Relaxed point defects in PtSn2HfPb2O12 (P2/c)

Each is one defect in a periodic cell, named by the atoms that it adds and removes. Nearby atoms may have rearranged, and its site needn't be the most stable one. Unless it was free, the lattice is the bulk crystal's, which may come from another functional.

One Pt vacancy (Hf8O96Pb16Pt7Sn16, charge -4), loosely relaxed in r2SCAN:
143
Lattice="9.6699 -5.7851 -0.0147 9.6699 5.7851 -0.0147 -0.5813 0 15.9308" pbc="T T T"
O 3.651 -0.479 0.286
O 8.542 -0.542 0.263
O 13.349 -0.517 0.254
O 18.159 -0.515 0.28
O 8.415 -3.484 0.389
O 8.458 2.306 0.398
O 13.239 2.3 0.422
O 13.227 -3.44 0.456
Sn 14.414 0.923 1.328
Sn 9.561 -4.811 1.368
Pb 7.255 -1.828 1.402
Pb 11.988 -1.794 1.39
Sn 9.615 0.896 1.392
Sn 4.74 0.979 1.383
Pb 7.237 3.873 1.384
Pb 12.059 3.938 1.38
O 6.038 -3.638 2.196
O 10.947 -3.626 2.21
O 15.393 -0.683 2.24
O 10.904 2.253 2.22
O 10.521 5.135 2.25
O 5.666 -0.673 2.254
O 10.81 -0.426 2.313
O 6.035 2.218 2.289
O 8.287 0.665 2.848
O 8.277 -2.493 3.03
O 3.561 0.521 3.072
O 18.081 0.519 3.06
O 13.323 0.563 3.083
O 13.149 3.461 3.146
O 13.164 -2.32 3.153
O 8.306 3.48 3.187
Hf 7.127 -3.835 3.927
Hf 11.924 -3.836 4.007
Pt 4.66 -0.915 3.969
Pt 14.391 -0.915 3.966
Hf 7.187 1.738 3.979
Hf 11.861 1.735 3.954
Pt 9.525 4.877 3.968
O 10.742 3.478 4.747
O 5.885 -2.321 4.782
O 5.901 3.461 4.788
O 10.771 -2.496 4.905
O 0.971 0.517 4.876
O 15.49 0.52 4.864
O 5.73 0.562 4.853
O 10.765 0.662 5.089
O 8.247 -0.434 5.624
O 13.014 2.216 5.645
O 8.102 -3.628 5.724
O 13.012 -3.638 5.738
O 3.658 -0.684 5.695
O 13.387 -0.675 5.683
O 8.143 2.25 5.714
O 8.531 5.132 5.687
Pb 7.061 -1.795 6.545
Pb 11.793 -1.826 6.532
Sn 9.434 0.896 6.543
Pb 11.813 3.873 6.549
Sn 9.49 -4.811 6.566
Sn 4.636 0.923 6.606
Sn 14.31 0.98 6.551
Pb 6.992 3.938 6.556
O 10.635 -3.484 7.545
O 5.823 -3.439 7.48
O 5.81 2.301 7.514
O 10.591 2.306 7.535
O 15.4 -0.478 7.649
O 0.892 -0.515 7.655
O 5.701 -0.516 7.682
O 10.509 -0.541 7.674
O 3.472 0.571 8.318
O 13.142 0.588 8.254
O 17.995 0.582 8.26
O 8.104 -2.252 8.433
O 12.918 -2.231 8.387
O 8.336 0.602 8.352
O 12.931 3.519 8.405
O 8.069 3.562 8.428
Pb 6.939 -3.919 9.26
Pb 11.778 -3.914 9.285
Sn 4.498 -0.95 9.295
Sn 9.34 -0.946 9.307
Sn 14.174 -0.933 9.254
Pb 6.935 1.866 9.289
Pb 11.753 1.859 9.27
Sn 9.349 4.85 9.268
O 5.788 -2.215 10.211
O 10.629 -2.217 10.227
O 5.784 3.582 10.212
O 10.626 3.586 10.209
O 0.686 0.594 10.306
O 5.521 0.586 10.311
O 10.384 0.573 10.319
O 15.18 0.606 10.263
O 3.327 -0.589 11.043
O 8.162 -0.593 11.038
O 13.002 -0.591 11.005
O 17.832 -0.585 11.004
O 8.011 -3.506 11.112
O 12.866 -3.497 11.112
O 8.02 2.291 11.125
O 12.851 2.285 11.101
Pt 9.234 -4.912 11.933
Hf 6.808 -1.882 11.931
Hf 11.66 -1.882 11.934
Pt 9.234 0.875 11.932
Pt 14.067 0.874 11.915
Hf 6.823 3.904 11.932
Hf 11.646 3.903 11.933
Pt 4.402 0.874 11.95
O 10.449 2.291 12.741
O 5.603 -3.497 12.753
O 10.458 -3.506 12.754
O 10.306 -0.592 12.828
O 15.142 -0.589 12.822
O 5.618 2.286 12.763
O 0.637 -0.586 12.86
O 5.467 -0.591 12.859
O 8.084 0.573 13.546
O 7.839 -2.216 13.639
O 3.29 0.608 13.604
O 12.948 0.587 13.554
O 17.782 0.594 13.559
O 12.68 -2.214 13.654
O 7.842 3.586 13.656
O 12.684 3.583 13.653
Pb 6.69 -3.915 14.58
Pb 11.53 -3.918 14.605
Sn 4.295 -0.933 14.611
Sn 9.128 -0.946 14.559
Sn 13.97 -0.95 14.57
Pb 6.714 1.86 14.593
Pb 11.534 1.867 14.577
Sn 9.12 4.851 14.597
O 10.365 -2.251 15.433
O 10.399 3.562 15.438
O 5.55 -2.232 15.477
O 10.132 0.603 15.514
O 14.997 0.571 15.547
O 5.536 3.519 15.46
O 0.474 0.582 15.605
O 5.328 0.586 15.612

One Sn vacancy (Hf8O96Pb16Pt8Sn15, charge -4), loosely relaxed in r2SCAN:
143
Lattice="9.6699 -5.7851 -0.0147 9.6699 5.7851 -0.0147 -0.5813 0 15.9308" pbc="T T T"
O 3.486 -0.383 0.034
O 18.111 -0.508 0.293
O 13.338 -0.438 0.289
O 13.297 -3.33 0.395
O 8.644 -0.562 0.353
O 8.474 2.314 0.389
O 8.319 -3.439 0.51
O 13.251 2.369 0.476
Sn 9.538 -4.805 1.34
Pb 12.075 -1.895 1.302
Pb 7.083 -1.662 1.341
Sn 9.656 0.987 1.319
Sn 14.443 0.99 1.328
Pb 12.196 4.156 1.348
Pb 7.192 3.871 1.362
O 10.892 -3.609 2.231
O 10.969 2.236 2.203
O 6.207 2.274 2.24
O 10.485 5.117 2.223
O 6.074 -3.57 2.256
O 10.689 -0.577 2.319
O 15.417 -0.585 2.274
O 5.644 -0.549 2.327
O 8.473 0.571 3.032
O 8.322 -2.268 3.134
O 13.295 0.602 3.082
O 18.105 0.584 3.09
O 13.125 -2.259 3.196
O 8.349 3.516 3.178
O 13.181 3.467 3.151
O 3.384 0.366 3.271
Hf 12.011 -3.935 3.901
Hf 7.13 -3.838 3.935
Hf 7.038 1.829 3.883
Hf 11.935 1.894 3.915
Pt 4.677 -0.91 3.993
Pt 9.545 -0.877 3.951
Pt 14.373 -0.866 3.956
Pt 9.539 4.909 3.972
O 5.954 -2.283 4.792
O 10.702 -2.299 4.804
O 5.889 3.49 4.781
O 10.753 3.5 4.766
O 0.95 0.603 4.915
O 5.744 0.56 4.903
O 10.627 0.58 4.876
O 15.481 0.587 4.87
O 8.443 -0.611 5.616
O 8.113 -3.603 5.732
O 12.939 -3.622 5.721
O 13.335 -0.649 5.662
O 8.112 2.194 5.685
O 12.946 2.169 5.694
O 8.517 5.124 5.689
O 3.705 -0.734 5.772
Sn 9.458 -4.834 6.593
Pb 7.001 -1.856 6.605
Pb 11.824 -1.866 6.563
Sn 4.601 0.935 6.617
Sn 14.29 0.947 6.582
Sn 9.427 0.957 6.577
Pb 6.993 3.91 6.566
Pb 11.812 3.919 6.59
O 5.806 -3.498 7.523
O 10.632 -3.489 7.52
O 5.804 2.286 7.51
O 10.641 2.282 7.498
O 10.499 -0.537 7.62
O 15.364 -0.532 7.642
O 0.86 -0.521 7.686
O 5.711 -0.522 7.677
O 3.442 0.539 8.296
O 8.27 0.535 8.258
O 13.106 0.533 8.256
O 17.962 0.55 8.272
O 8.113 -2.288 8.418
O 12.938 -2.283 8.39
O 8.118 3.505 8.398
O 12.949 3.489 8.404
Pb 6.94 -3.952 9.321
Pb 11.759 -3.939 9.297
Sn 4.501 -0.969 9.297
Sn 9.335 -0.955 9.294
Sn 14.152 -0.961 9.295
Pb 11.779 1.847 9.302
Pb 6.947 1.858 9.302
Sn 9.325 4.829 9.311
O 5.809 -2.224 10.199
O 10.634 -2.213 10.201
O 5.512 0.592 10.243
O 10.305 0.622 10.237
O 5.812 3.585 10.203
O 10.643 3.575 10.198
O 0.675 0.581 10.322
O 15.138 0.601 10.262
O 3.316 -0.593 11.001
O 8.153 -0.597 11.021
O 12.961 -0.598 11.021
O 17.809 -0.588 11.01
O 8.047 -3.511 11.124
O 12.879 -3.496 11.079
O 8.041 2.289 11.111
O 12.862 2.286 11.108
Pt 4.41 0.866 11.899
Pt 9.242 0.866 11.929
Pt 14.052 0.862 11.935
Pt 9.237 -4.933 11.966
Hf 11.634 -1.959 11.985
Hf 6.805 -1.904 11.954
Hf 6.796 3.887 11.977
Hf 11.649 3.907 11.952
O 5.633 -3.53 12.747
O 5.629 2.264 12.712
O 10.47 2.273 12.74
O 10.501 -3.571 12.805
O 5.46 -0.615 12.775
O 10.302 -0.615 12.809
O 15.118 -0.602 12.826
O 0.614 -0.624 12.879
O 3.303 0.592 13.513
O 12.701 -2.208 13.642
O 17.742 0.548 13.556
O 8.155 0.598 13.578
O 12.952 0.61 13.59
O 12.714 3.572 13.62
O 7.821 -2.205 13.675
O 7.845 3.534 13.659
Pb 6.707 -3.918 14.618
Sn 4.304 -0.892 14.615
Sn 9.144 -0.942 14.574
Sn 13.941 -0.949 14.598
Pb 6.65 1.808 14.607
Pb 11.563 1.927 14.61
Sn 9.093 4.809 14.621
Pb 11.639 -4.017 14.716
O 10.327 -2.283 15.418
O 5.594 3.569 15.386
O 5.454 -2.33 15.464
O 5.551 0.377 15.535
O 10.366 3.542 15.494
O 10.033 -5.168 15.559
O 10.218 0.576 15.557
O 14.998 0.572 15.571

One Sn vacancy (Hf8O96Pb16Pt8Sn15, charge -3, atomic moments summing to 0.9 μB), loosely relaxed in r2SCAN:
143
Lattice="9.6699 -5.7851 -0.0147 9.6699 5.7851 -0.0147 -0.5813 0 15.9308" pbc="T T T"
O 3.6 -0.438 0.175
O 13.366 -0.465 0.295
O 18.139 -0.529 0.296
O 13.263 -3.378 0.414
O 8.678 -0.582 0.366
O 8.465 2.298 0.393
O 8.333 -3.466 0.485
O 13.238 2.331 0.465
Sn 9.56 -4.819 1.327
Pb 12.075 -1.897 1.295
Pb 7.109 -1.692 1.269
Sn 9.674 0.992 1.31
Sn 14.456 0.987 1.32
Pb 12.144 4.091 1.324
Pb 7.19 3.873 1.357
O 10.873 -3.591 2.239
O 6.068 -3.516 2.238
O 6.183 2.289 2.247
O 10.979 2.253 2.204
O 10.709 -0.562 2.323
O 15.455 -0.549 2.299
O 10.526 5.144 2.251
O 5.923 -0.488 2.578
O 8.505 0.603 3.029
O 8.29 -2.225 3.121
O 13.305 0.618 3.076
O 18.11 0.606 3.081
O 13.196 3.502 3.146
O 13.13 -2.254 3.198
O 8.344 3.523 3.172
O 3.427 0.407 3.304
Hf 11.988 -3.895 3.909
Hf 7.116 -3.849 3.927
Pt 9.541 -0.864 3.937
Hf 7.037 1.825 3.875
Hf 11.949 1.899 3.925
Pt 4.694 -0.862 3.997
Pt 14.375 -0.856 3.958
Pt 9.532 4.919 3.97
O 5.927 -2.251 4.792
O 10.696 -2.284 4.798
O 5.886 3.496 4.778
O 10.752 3.51 4.76
O 0.951 0.606 4.91
O 5.729 0.596 4.945
O 10.628 0.584 4.868
O 15.467 0.61 4.862
O 8.415 -0.589 5.586
O 8.11 -3.577 5.705
O 12.92 -3.611 5.728
O 3.682 -0.722 5.73
O 13.315 -0.634 5.65
O 8.112 2.205 5.674
O 12.951 2.184 5.694
O 8.482 5.156 5.666
Sn 9.445 -4.824 6.585
Pb 11.817 -1.855 6.569
Pb 7.006 -1.845 6.613
Sn 14.283 0.947 6.589
Sn 4.575 0.951 6.639
Sn 9.416 0.96 6.57
Pb 6.991 3.906 6.564
Pb 11.799 3.914 6.593
O 5.813 -3.499 7.51
O 10.621 -3.485 7.514
O 5.795 2.287 7.519
O 10.636 2.274 7.492
O 10.477 -0.54 7.608
O 15.351 -0.54 7.632
O 0.839 -0.528 7.664
O 5.677 -0.534 7.664
O 8.249 0.526 8.246
O 3.412 0.523 8.292
O 13.094 0.525 8.253
O 17.948 0.547 8.259
O 8.11 -2.291 8.415
O 12.935 -2.29 8.388
O 8.111 3.499 8.394
O 12.946 3.482 8.394
Pb 6.936 -3.952 9.32
Pb 11.749 -3.934 9.297
Sn 4.487 -0.973 9.304
Sn 9.325 -0.953 9.291
Sn 14.153 -0.968 9.292
Pb 11.772 1.842 9.3
Pb 6.938 1.854 9.306
Sn 9.316 4.828 9.302
O 5.803 -2.224 10.197
O 10.629 -2.206 10.196
O 5.486 0.595 10.245
O 10.29 0.625 10.231
O 5.806 3.579 10.207
O 10.639 3.577 10.186
O 0.66 0.585 10.304
O 15.133 0.601 10.251
O 3.306 -0.597 11.013
O 8.142 -0.594 11.018
O 12.962 -0.6 11.016
O 17.807 -0.592 11.008
O 8.041 -3.512 11.124
O 12.869 -3.503 11.085
O 8.033 2.283 11.111
O 12.86 2.28 11.105
Pt 4.401 0.859 11.913
Pt 9.235 0.864 11.926
Pt 14.055 0.858 11.927
Hf 11.641 3.895 11.944
Pt 9.237 -4.935 11.955
Hf 11.637 -1.953 11.972
Hf 6.798 -1.901 11.951
Hf 6.8 3.876 11.976
O 5.628 -3.533 12.745
O 5.623 2.254 12.727
O 10.464 2.266 12.733
O 10.495 -3.567 12.794
O 5.453 -0.62 12.787
O 10.304 -0.613 12.804
O 15.126 -0.602 12.823
O 0.618 -0.625 12.867
O 12.692 -2.2 13.643
O 17.763 0.547 13.557
O 3.327 0.607 13.563
O 8.155 0.595 13.582
O 12.971 0.607 13.591
O 12.698 3.578 13.629
O 7.808 -2.206 13.679
O 7.835 3.528 13.663
Pb 6.712 -3.943 14.595
Sn 13.955 -0.958 14.589
Sn 4.295 -0.907 14.627
Sn 9.146 -0.947 14.561
Pb 6.641 1.788 14.614
Pb 11.564 1.902 14.586
Sn 9.097 4.798 14.604
Pb 11.62 -3.986 14.693
O 10.317 -2.29 15.417
O 5.579 3.539 15.397
O 5.432 -2.375 15.47
O 10.361 3.514 15.469
O 5.609 0.296 15.564
O 15.024 0.547 15.577
O 0.417 0.567 15.585
O 10.231 0.559 15.556

One interstitial O atom (Hf8O97Pb16Pt8Sn16, charge -2), loosely relaxed in r2SCAN:
145
Lattice="9.6699 -5.7851 -0.0147 9.6699 5.7851 -0.0147 -0.5813 0 15.9308" pbc="T T T"
O 13.306 -0.378 0.198
O 13.485 -3.313 0.262
O 8.503 -0.47 0.277
O 18.236 -0.455 0.277
O 3.634 -0.434 0.287
O 8.454 -3.42 0.458
O 8.429 2.354 0.482
O 13.282 2.366 0.46
Pb 7.181 -1.798 1.341
Pb 12.17 -1.797 1.322
Sn 9.608 0.972 1.346
Sn 14.467 0.993 1.345
Sn 9.656 -4.776 1.396
Sn 4.68 1.023 1.396
Pb 12.055 3.975 1.358
Pb 7.29 4.039 1.45
O 11.443 -3.787 1.831
O 15.168 -0.805 2.123
O 6.213 -3.664 2.245
O 10.516 -0.693 2.241
O 6.1 2.185 2.249
O 10.969 2.17 2.231
O 5.641 -0.629 2.263
O 10.541 5.124 2.329
O 17.717 0.005 2.946
O 3.534 0.545 3.115
O 8.441 0.602 3.061
O 13.273 0.573 3.063
O 13.074 -2.27 3.194
O 8.399 3.304 3.161
O 13.156 3.476 3.151
O 9.519 -3.944 3.284
O 8.028 -2.001 3.267
Hf 7.459 -3.985 3.874
Hf 11.577 -3.919 3.864
Pt 14.358 -0.894 3.945
Pt 4.669 -0.906 3.988
Pt 9.49 -0.842 3.972
Hf 7.07 1.84 3.98
Hf 11.963 1.884 3.982
Pt 9.465 4.771 3.995
O 5.851 -2.356 4.805
O 10.679 -2.25 4.814
O 15.521 0.562 4.819
O 5.904 3.476 4.751
O 10.764 3.451 4.817
O 5.75 0.545 4.895
O 10.654 0.559 4.885
O 0.979 0.348 5.02
O 12.814 -3.669 5.625
O 3.699 -0.725 5.726
O 13.396 -0.669 5.682
O 8.446 -0.582 5.654
O 8.099 2.176 5.726
O 12.953 2.164 5.723
O 8.444 5.093 5.692
O 8.121 -3.641 5.758
Pb 6.94 -1.851 6.549
Sn 14.355 0.964 6.537
Sn 9.448 -4.887 6.645
Pb 11.854 -1.88 6.57
Sn 4.533 0.966 6.576
Sn 9.455 0.956 6.61
Pb 6.951 3.91 6.597
Pb 11.818 3.939 6.613
O 5.794 -3.47 7.537
O 10.625 -3.501 7.521
O 5.751 2.303 7.489
O 10.646 2.294 7.519
O 10.523 -0.54 7.634
O 0.836 -0.558 7.72
O 5.691 -0.472 7.665
O 15.388 -0.504 7.65
O 13.139 0.558 8.242
O 17.949 0.539 8.305
O 3.417 0.552 8.283
O 8.297 0.573 8.294
O 12.949 -2.275 8.403
O 8.086 -2.247 8.386
O 8.09 3.497 8.418
O 12.94 3.52 8.423
Pb 6.944 -3.903 9.307
Pb 11.756 -3.926 9.31
Sn 4.501 -0.934 9.296
Sn 9.325 -0.947 9.289
Sn 14.171 -0.929 9.279
Pb 11.798 1.84 9.302
Pb 6.913 1.854 9.292
Sn 9.311 4.808 9.338
O 5.803 -2.183 10.222
O 10.633 -2.197 10.203
O 5.8 3.592 10.208
O 10.638 3.562 10.22
O 0.664 0.592 10.309
O 5.489 0.618 10.291
O 10.346 0.593 10.288
O 15.177 0.621 10.265
O 3.323 -0.569 11.038
O 8.155 -0.571 11.031
O 12.997 -0.559 11.013
O 17.823 -0.582 11.041
O 8.035 -3.476 11.127
O 12.864 -3.48 11.112
O 8.019 2.292 11.114
O 12.881 2.301 11.12
Pt 9.24 -4.897 11.944
Hf 11.654 -1.863 11.938
Pt 9.236 0.89 11.939
Pt 14.09 0.89 11.931
Hf 11.658 3.906 11.943
Hf 6.812 -1.868 11.956
Pt 4.398 0.892 11.951
Hf 6.814 3.884 11.957
O 5.637 -3.492 12.77
O 10.464 -3.486 12.753
O 0.642 -0.583 12.849
O 10.313 -0.565 12.845
O 15.159 -0.577 12.832
O 5.615 2.292 12.787
O 10.468 2.288 12.76
O 5.469 -0.571 12.859
O 12.695 -2.171 13.637
O 3.295 0.627 13.597
O 8.116 0.621 13.588
O 12.992 0.618 13.577
O 17.799 0.609 13.571
O 7.844 -2.184 13.68
O 7.866 3.577 13.663
O 12.681 3.607 13.677
Pb 6.74 -3.911 14.604
Pb 11.548 -3.891 14.602
Sn 4.295 -0.896 14.606
Sn 9.14 -0.913 14.583
Sn 14 -0.938 14.581
Pb 6.702 1.89 14.644
Pb 11.574 1.867 14.592
Sn 9.144 4.851 14.581
O 10.409 -2.199 15.447
O 5.514 -2.251 15.467
O 10.379 3.528 15.467
O 5.653 3.631 15.474
O 0.502 0.581 15.568
O 5.344 0.572 15.646
O 10.164 0.609 15.581
O 15.028 0.603 15.584

One interstitial O atom (Hf8O97Pb16Pt8Sn16, charge -1, atomic moments summing to 0.9 μB), loosely relaxed in r2SCAN:
145
Lattice="9.6699 -5.7851 -0.0147 9.6699 5.7851 -0.0147 -0.5813 0 15.9308" pbc="T T T"
O 13.314 -0.385 0.199
O 13.445 -3.342 0.293
O 3.667 -0.454 0.311
O 8.518 -0.486 0.295
O 18.232 -0.469 0.273
O 8.437 -3.431 0.454
O 8.423 2.347 0.479
O 13.273 2.364 0.459
Pb 7.177 -1.81 1.313
Pb 12.167 -1.787 1.314
Sn 9.612 0.981 1.347
Sn 14.459 0.997 1.338
Sn 9.635 -4.788 1.363
Sn 4.714 1.016 1.384
Pb 7.278 4.028 1.436
Pb 12.048 3.98 1.354
O 11.342 -3.728 1.89
O 15.188 -0.78 2.142
O 6.105 2.196 2.249
O 10.962 2.196 2.236
O 6.198 -3.636 2.254
O 10.552 -0.655 2.259
O 5.722 -0.602 2.3
O 10.543 5.163 2.338
O 17.708 0.023 2.955
O 3.548 0.555 3.105
O 8.444 0.594 3.066
O 13.271 0.582 3.061
O 13.17 3.488 3.138
O 13.089 -2.272 3.177
O 8.231 -2.114 3.213
O 8.396 3.318 3.158
O 9.41 -3.948 3.324
Hf 7.33 -4.025 3.929
Hf 11.651 -3.915 3.886
Pt 14.343 -0.894 3.947
Pt 4.684 -0.893 3.981
Pt 9.522 -0.826 3.977
Hf 7.073 1.849 3.982
Hf 11.966 1.903 3.979
Pt 9.458 4.781 3.993
O 5.939 -2.304 4.751
O 10.709 -2.242 4.786
O 15.485 0.562 4.837
O 5.9 3.481 4.757
O 10.779 3.484 4.812
O 5.755 0.555 4.897
O 10.63 0.595 4.877
O 0.945 0.406 4.984
O 12.842 -3.651 5.626
O 3.667 -0.692 5.691
O 13.346 -0.65 5.665
O 8.453 -0.59 5.65
O 8.105 2.183 5.723
O 12.974 2.185 5.713
O 8.419 5.114 5.677
O 8.104 -3.635 5.762
Pb 6.956 -1.855 6.57
Pb 11.853 -1.889 6.588
Sn 14.319 0.949 6.569
Sn 4.544 0.96 6.582
Sn 9.447 0.958 6.618
Pb 6.954 3.901 6.607
Pb 11.832 3.934 6.623
Sn 9.432 -4.882 6.651
O 5.795 -3.482 7.524
O 10.633 -3.51 7.51
O 5.764 2.287 7.495
O 10.657 2.284 7.514
O 10.516 -0.551 7.624
O 15.365 -0.523 7.644
O 0.825 -0.563 7.7
O 5.676 -0.499 7.651
O 3.412 0.538 8.275
O 13.119 0.541 8.254
O 17.934 0.529 8.301
O 8.284 0.554 8.289
O 8.096 -2.263 8.392
O 12.958 -2.295 8.404
O 8.099 3.486 8.416
O 12.948 3.506 8.424
Pb 6.937 -3.91 9.312
Pb 11.76 -3.934 9.313
Sn 9.327 -0.953 9.294
Sn 4.498 -0.939 9.302
Sn 14.165 -0.943 9.291
Pb 11.79 1.839 9.311
Pb 6.92 1.851 9.304
Sn 9.31 4.808 9.334
O 5.807 -2.185 10.218
O 10.64 -2.199 10.199
O 5.805 3.589 10.21
O 10.639 3.566 10.216
O 0.66 0.593 10.301
O 5.487 0.615 10.288
O 10.339 0.594 10.285
O 15.168 0.616 10.261
O 3.321 -0.566 11.038
O 8.156 -0.57 11.031
O 12.995 -0.562 11.019
O 17.823 -0.579 11.037
O 8.034 -3.478 11.127
O 12.866 -3.481 11.114
O 8.024 2.293 11.119
O 12.878 2.301 11.12
Pt 9.24 -4.897 11.94
Hf 11.653 -1.865 11.939
Pt 9.237 0.889 11.942
Pt 14.087 0.89 11.929
Hf 11.658 3.907 11.942
Hf 6.815 -1.865 11.953
Pt 4.399 0.892 11.951
Hf 6.817 3.89 11.957
O 5.629 -3.489 12.759
O 10.46 -3.485 12.751
O 0.645 -0.579 12.848
O 10.314 -0.566 12.847
O 15.162 -0.571 12.833
O 5.615 2.294 12.784
O 10.465 2.289 12.761
O 5.471 -0.57 12.858
O 12.691 -2.172 13.644
O 3.3 0.629 13.601
O 8.122 0.619 13.592
O 12.999 0.623 13.583
O 17.808 0.609 13.573
O 7.839 -2.185 13.684
O 7.862 3.58 13.666
O 12.674 3.607 13.678
Pb 6.727 -3.921 14.582
Pb 11.546 -3.891 14.592
Sn 4.296 -0.903 14.598
Sn 9.142 -0.917 14.582
Sn 14.002 -0.937 14.575
Pb 6.703 1.889 14.632
Pb 11.571 1.864 14.59
Sn 9.151 4.848 14.574
O 5.503 -2.268 15.456
O 10.4 -2.21 15.455
O 10.375 3.526 15.472
O 5.629 3.61 15.48
O 0.519 0.57 15.579
O 5.36 0.558 15.643
O 10.169 0.601 15.589
O 15.038 0.592 15.595

One interstitial Hf atom (Hf9O96Pb16Pt8Sn16, charge +4), loosely relaxed in r2SCAN:
145
Lattice="9.6699 -5.7851 -0.0147 9.6699 5.7851 -0.0147 -0.5813 0 15.9308" pbc="T T T"
O 3.82 -0.579 0.298
O 8.648 -0.571 0.346
O 18.236 -0.572 0.258
O 13.461 -0.638 0.36
O 13.209 2.249 0.408
O 8.377 2.293 0.433
O 13.155 -3.582 0.516
O 8.387 -3.528 0.464
Sn 9.649 -4.888 1.196
Pb 7.173 -1.819 1.182
Sn 4.904 0.957 1.229
Pb 12.039 -1.845 1.331
Sn 14.412 0.932 1.284
Sn 9.671 1.022 1.263
Pb 7.184 3.956 1.314
Pb 12.081 3.958 1.276
O 6.022 -3.513 2.167
O 10.935 2.288 2.213
O 5.916 -0.559 2.32
O 0.943 -0.55 2.31
O 6.072 2.265 2.254
O 10.88 -3.596 2.447
O 10.714 -0.459 2.359
O 15.555 -0.447 2.46
O 3.717 0.484 2.918
O 8.496 0.763 3.023
O 8.46 -4.962 3.108
O 8.298 -2.071 3.077
O 13.311 0.633 3.09
O 13.191 3.514 3.094
O 13.151 -2.319 3.164
O 8.292 3.62 3.177
Hf 6.647 -4.037 3.929
Pt 4.744 -0.884 3.92
Hf 11.948 1.966 3.933
Hf 12.405 -4.036 4.003
Hf 9.527 -3.31 3.97
Pt 14.309 -0.884 4.013
Pt 9.527 -0.616 3.966
Hf 7.106 1.965 3.999
Pt 9.527 4.994 3.967
O 10.594 -4.963 4.825
O 5.902 -2.32 4.767
O 5.744 0.631 4.844
O 5.86 3.512 4.837
O 10.761 3.62 4.757
O 10.759 -2.069 4.853
O 10.557 0.765 4.909
O 15.337 0.483 5.015
O 8.17 -3.598 5.486
O 3.497 -0.448 5.472
O 13.137 -0.559 5.613
O 18.111 -0.552 5.626
O 8.341 -0.462 5.574
O 8.116 2.286 5.72
O 12.98 2.265 5.679
O 13.029 -3.514 5.766
Pb 7.013 -1.846 6.601
Sn 4.639 0.931 6.648
Pb 11.867 3.956 6.62
Sn 9.402 -4.889 6.739
Sn 9.382 1.021 6.67
Sn 14.148 0.957 6.704
Pb 6.969 3.957 6.656
Pb 11.88 -1.82 6.75
O 5.896 -3.581 7.416
O 10.665 -3.529 7.469
O 5.841 2.248 7.524
O 10.675 2.291 7.501
O 5.592 -0.637 7.573
O 10.404 -0.573 7.587
O 15.232 -0.58 7.635
O 0.816 -0.572 7.678
O 3.382 0.443 8.227
O 8.163 -2.383 8.329
O 12.972 0.421 8.281
O 8.189 0.465 8.264
O 17.842 0.451 8.265
O 8.131 3.436 8.4
O 13.011 3.403 8.371
O 12.991 -2.392 8.459
Pb 11.773 -4.016 9.329
Pb 6.901 -3.946 9.322
Sn 4.474 -0.994 9.317
Sn 9.3 -0.998 9.298
Sn 14.144 -0.999 9.348
Pb 6.931 1.822 9.344
Pb 11.739 1.832 9.333
Sn 9.293 4.772 9.337
O 10.26 -5.189 10.238
O 5.837 -2.201 10.183
O 10.649 -2.23 10.161
O 5.425 0.611 10.229
O 10.281 0.583 10.244
O 15.089 0.623 10.229
O 5.822 3.568 10.21
O 10.647 3.564 10.191
O 3.299 -0.58 11.026
O 8.146 -0.607 11.026
O 17.808 -0.591 11.029
O 8.032 -3.517 11.111
O 12.859 -3.521 11.123
O 12.98 -0.603 11.053
O 8.036 2.267 11.13
O 12.864 2.272 11.116
Pt 9.235 -4.921 11.934
Hf 11.635 -1.917 11.913
Pt 9.235 0.847 11.931
Pt 4.403 0.863 11.932
Pt 14.068 0.864 11.932
Hf 6.813 3.88 11.942
Hf 11.657 3.882 11.923
Hf 6.836 -1.917 11.951
O 5.612 -3.521 12.741
O 5.607 2.271 12.748
O 10.435 2.267 12.732
O 10.437 -3.516 12.753
O 0.663 -0.589 12.836
O 5.491 -0.603 12.81
O 10.325 -0.606 12.838
O 15.171 -0.581 12.838
O 8.209 -5.188 13.628
O 3.381 0.624 13.636
O 8.19 0.584 13.619
O 13.047 0.612 13.636
O 7.822 -2.229 13.703
O 12.633 -2.201 13.681
O 7.824 3.565 13.674
O 12.648 3.568 13.653
Pb 6.697 -4.016 14.536
Pb 11.567 -3.946 14.542
Sn 4.327 -0.999 14.515
Sn 13.996 -0.994 14.547
Pb 6.733 1.832 14.531
Pb 11.539 1.823 14.518
Sn 9.176 4.774 14.528
Sn 9.172 -0.997 14.565
O 5.479 -2.392 15.405
O 10.308 -2.381 15.534
O 5.459 3.402 15.493
O 10.34 3.438 15.462
O 5.499 0.422 15.583
O 15.09 0.442 15.638
O 0.627 0.452 15.601
O 10.281 0.468 15.599
